Relaxed surfaces of Ta3Zn3N (Fd-3m)

Miller indices refer to the conventional cell with roughly a = 11.5 Å. A slab's termination, or an adsorbate's site, needn't be the most stable one. Unless it was free, the lattice is the bulk crystal's, which may come from another functional.

A (111) slab (8 N, 24 Ta and 24 Zn atoms), relaxed in r2SCAN with the first 18 atoms held:
56
Lattice="8.1788 0 0 -4.0894 7.0831 0 0 0 28.256" pbc="T T F"
Zn 2.045 1.988 12.744
Zn 0.7 4.318 12.744
Zn 3.39 4.318 12.744
Ta -2.045 4.182 12.841
Ta -3.535 6.763 12.841
Ta -0.554 6.763 12.841
Zn 6.134 1.181 13.315
Zn 0 2.361 14.128
Zn 4.089 2.361 14.128
N -2.045 5.903 14.128
Zn 2.045 5.903 14.128
Zn 2.045 3.542 14.941
Ta 2.045 0.54 15.415
Ta -0.554 5.042 15.415
Ta 4.644 5.042 15.415
Zn 4.789 0.404 15.512
Zn 7.479 0.404 15.512
Zn 6.134 2.734 15.512
N 6.134 1.181 7.781
Zn -2.045 5.903 8.317
Zn 0.787 2.815 8.806
Zn 3.303 2.815 8.806
Zn 2.045 4.994 8.806
Ta 4.685 0.344 8.874
Ta 7.584 0.344 8.874
Ta 6.134 2.854 8.874
Ta 2.045 0.534 10.367
Ta -0.56 5.046 10.367
Ta 4.65 5.046 10.367
N 4.094 0.003 10.831
N 8.174 0.003 10.831
Zn 2.045 3.542 10.844
N 6.134 3.536 10.831
Ta -0.521 2.06 11.153
Ta 4.611 2.06 11.153
Ta 2.045 6.505 11.153
Ta 0.539 2.672 17.041
Ta 3.55 2.672 17.041
Ta 2.045 5.28 17.041
N 2.045 1.199 17.49
Zn 6.134 1.181 17.508
N 0.016 4.713 17.49
N 4.073 4.713 17.49
Ta -2.045 4.202 17.831
Ta -3.517 6.753 17.831
Ta -0.572 6.753 17.831
Ta 2.045 1.892 19.454
Zn -0.704 1.955 19.517
Zn 4.793 1.955 19.517
Ta 0.616 4.366 19.454
Ta 3.473 4.366 19.454
Zn 2.045 6.715 19.517
Zn -2.045 5.903 20.07
Zn -2.045 3.653 20.668
Zn -3.993 7.027 20.668
Zn -0.097 7.027 20.668

A (110) slab (12 N, 36 Ta and 36 Zn atoms), relaxed in r2SCAN with the first 40 atoms held:
84
Lattice="8.1788 0 0 0 11.5666 0 0 0 28.5674" pbc="T T F"
Ta 0.554 4.337 11.685
Ta 3.535 4.337 11.685
Ta 4.644 7.229 11.685
Ta 7.625 7.229 11.685
N 2.045 2.892 12.239
Zn 6.134 2.892 12.239
Zn 2.045 8.675 12.239
N 6.134 8.675 12.239
Ta 0.554 1.446 12.793
Ta 3.535 1.446 12.793
Ta 4.644 10.121 12.793
Ta 7.625 10.121 12.793
Zn 6.134 5.289 12.939
Zn 2.045 6.278 12.939
N 0 0 14.284
N 4.089 0 14.284
Ta 6.134 0.662 14.284
Zn 4.789 3.386 14.284
Zn 7.479 3.386 14.284
Ta 2.045 3.554 14.284
Zn 0 5.783 14.284
Zn 4.089 5.783 14.284
Ta 6.134 8.013 14.284
Zn 0.7 8.18 14.284
Zn 3.39 8.18 14.284
Ta 2.045 10.905 14.284
Zn 6.134 5.289 15.629
Zn 2.045 6.278 15.629
Ta 0.554 1.446 15.774
Ta 3.535 1.446 15.774
Ta 4.644 10.121 15.774
Ta 7.625 10.121 15.774
N 2.045 2.892 16.328
Zn 6.134 2.892 16.328
Zn 2.045 8.675 16.328
N 6.134 8.675 16.328
Ta 0.554 4.337 16.883
Ta 3.535 4.337 16.883
Ta 4.644 7.229 16.883
Ta 7.625 7.229 16.883
Zn 6.134 5.147 7.481
Zn 2.045 6.624 7.643
Zn 6.134 2.914 8.193
N 2.045 3.146 8.347
N 6.134 8.436 8.335
Ta 0.506 4.29 8.766
Ta 3.584 4.29 8.766
Ta 4.677 7.213 8.795
Ta 7.591 7.213 8.795
Zn 0.767 9.163 10.142
Zn 3.322 9.163 10.142
Ta 2.045 2.243 10.205
Zn 4.805 2.322 10.199
Zn 7.463 2.322 10.199
Ta 6.134 5.168 10.221
N 0.004 5.775 10.207
N 4.086 5.775 10.207
Ta 2.045 6.446 10.191
Ta 6.134 9.336 10.215
Zn 4.099 11.511 10.286
Zn 8.169 11.511 10.286
Zn 6.134 0.499 11.519
Zn 2.045 11.06 11.495
Zn 6.134 0.496 17.095
Zn 2.045 11.061 17.103
Ta 6.134 5.043 18.343
Zn 4.096 11.519 18.338
Zn 8.172 11.519 18.338
Ta 2.045 2.341 18.367
N 0.003 5.786 18.351
N 4.086 5.786 18.351
Ta 2.045 6.527 18.359
Ta 6.134 9.27 18.354
Zn 4.791 2.326 18.478
Zn 7.477 2.326 18.478
Zn 0.753 9.168 18.527
Zn 3.336 9.168 18.527
Ta 4.782 7.207 19.745
Ta 7.487 7.207 19.745
Ta 0.618 4.364 19.763
Ta 3.471 4.364 19.763
Zn 6.134 3.21 20.427
Zn 2.045 6.33 21.029
Zn 6.134 5.481 21.261

A (331) slab (16 N, 48 Ta and 48 Zn atoms), relaxed in r2SCAN with the first 52 atoms held:
112
Lattice="8.1788 0 0 4.0894 17.8254 0 0 0 28.4299" pbc="T T F"
Ta 4.644 11.385 11.769
Ta 7.625 11.385 11.769
Ta 3.535 5.502 12.017
Ta 8.733 5.502 12.017
Zn 4.789 16.431 12.111
Zn 7.479 16.431 12.111
Ta 10.224 16.593 12.073
Ta 6.134 13.779 12.736
Zn 6.134 1.728 12.757
Zn 2.045 7.678 12.792
N 2.045 4.222 12.888
Zn 6.134 4.222 12.888
N 4.089 13.134 12.888
N 8.179 13.134 12.888
Zn 2.045 0.765 12.984
Zn 6.134 6.715 13.019
Ta 10.224 12.49 13.04
Ta 6.134 9.676 13.703
Zn 3.39 9.838 13.665
Zn 8.878 9.838 13.665
Ta 3.535 2.942 13.759
Ta 8.733 2.942 13.759
Ta 3.535 14.884 14.007
Ta 8.733 14.884 14.007
Zn 4.089 7.505 14.215
Zn 8.179 7.505 14.215
Zn 6.134 16.418 14.215
N 10.224 16.418 14.215
Ta 4.644 0.127 14.423
Ta 7.625 0.127 14.423
Ta 2.045 5.335 14.726
Ta 4.644 12.069 14.671
Ta 7.625 12.069 14.671
Zn 4.789 5.172 14.765
Zn 7.479 5.172 14.765
Ta 6.134 2.521 15.39
Zn 2.045 8.295 15.411
Zn 6.134 14.246 15.446
N 4.089 1.876 15.542
N 8.179 1.876 15.542
N 6.134 10.789 15.542
Zn 10.224 10.789 15.542
Zn 6.134 7.333 15.638
Ta 2.045 1.232 15.694
Zn 10.224 13.283 15.673
Zn 4.789 16.406 16.319
Zn 7.479 16.406 16.319
Ta 4.644 9.509 16.413
Ta 7.625 9.509 16.413
Ta 10.224 16.243 16.357
Ta 3.535 3.626 16.661
Ta 8.733 3.626 16.661
Zn 2.045 6.497 7.527
N 6.134 8.631 7.84
Zn 6.134 5.062 7.966
Ta 4.667 7.544 8.573
Ta 7.6 7.544 8.572
Zn 4.193 12.056 9.068
Zn 8.075 12.056 9.067
Ta 3.407 4.867 9.211
Ta 8.862 4.867 9.211
Zn 3.295 9.78 9.337
Zn 8.973 9.78 9.338
Ta 6.134 9.984 9.404
Zn 6.134 13 10.013
Ta 2.045 7.314 10.082
Zn 10.223 11.965 10.234
N 4.072 6.546 10.3
N 8.196 6.546 10.3
Ta 6.134 5.879 10.407
Zn 6.135 15.321 10.363
N 10.223 15.345 10.535
Zn 4.837 3.222 10.868
Zn 7.431 3.222 10.868
Ta 2.045 3.195 11.04
Ta 3.541 14.162 11.098
Ta 8.728 14.162 11.098
Ta 4.636 8.329 11.35
Ta 7.631 8.329 11.35
N 6.134 9.868 11.513
Zn 4.078 0.994 11.641
Zn 8.19 0.994 11.641
Zn 10.223 9.865 11.557
N 2.045 5.184 16.848
Zn 4.095 14.071 16.786
Zn 8.174 14.071 16.786
Zn 6.134 5.118 16.921
Ta 3.595 6.668 17.019
Ta 8.674 6.668 17.019
Ta 4.749 0.789 17.239
Ta 7.52 0.789 17.239
Zn 3.36 11.791 17.437
Zn 8.909 11.791 17.437
Ta 6.134 11.873 17.382
Ta 10.224 9.079 17.992
Zn 6.134 17.655 18.048
N 4.065 8.402 18.178
N 8.204 8.403 18.178
Zn 6.134 2.933 18.298
Ta 6.134 7.844 18.296
Zn 2.044 2.236 18.421
Ta 2.045 5.155 18.927
Zn 4.832 5.005 19.127
Zn 7.437 5.006 19.127
Ta 4.607 10.164 19.259
Ta 7.662 10.164 19.259
N 6.134 11.391 19.379
Zn 10.224 11.419 19.566
Ta 3.428 7.301 19.855
Ta 8.84 7.3 19.854
Zn 6.134 8.215 20.848
Zn 10.224 9.382 20.838
